Relaxed point defects in GaTiRuIr (F-43m)

Each is one defect in a periodic cell, named by the atoms that it adds and removes. Nearby atoms may have rearranged, and its site needn't be the most stable one. Unless it was free, the lattice is the bulk crystal's, which may come from another functional.

One interstitial H atom (Ga8HIr8Ru8Ti8, net moment 0.8 μB), relaxed in r2SCAN with the lattice free:
33
Lattice="6.049 0 -6.0495 -6.0632 -6.1515 -0.0142 -6.0632 6.1514 -0.0142" pbc="T T T"
Ti -0.034 -3.088 -6.05
Ti -3.071 0.018 -6.062
Ti 2.998 0.022 -6.054
Ti -0.039 3.121 -6.055
Ga 2.985 -3.036 -6.04
Ga 0.004 0.023 -6.012
Ga 6.023 0.018 -6.043
Ga 2.981 3.072 -6.036
Ru -1.549 -1.518 -4.558
Ir -1.549 1.556 -4.557
Ir -1.554 -4.596 -4.529
Ir -4.583 -1.505 -4.55
Ir 1.48 -1.535 -4.536
Ru -4.583 1.539 -4.55
Ru 1.48 1.571 -4.536
Ru -1.554 4.633 -4.527
Ga 2.957 0.023 -3.059
Ti -3.063 -3.03 -3.03
Ga -0.024 -3.036 -3.031
Ti -6.095 0.018 -3.038
Ga -3.062 0.018 -3.029
Ti -0.038 0.022 -3.018
Ti -3.068 3.063 -3.035
Ga -0.02 3.071 -3.035
Ir -4.562 -4.596 -1.52
Ir -7.608 -1.67 -1.525
Ru -4.592 -1.518 -1.516
Ir -1.544 -1.485 -1.511
H -7.608 0.019 -1.522
Ru -1.544 1.526 -1.511
Ir -4.59 1.556 -1.516
Ru -7.607 1.697 -1.525
Ru -4.56 4.633 -1.52
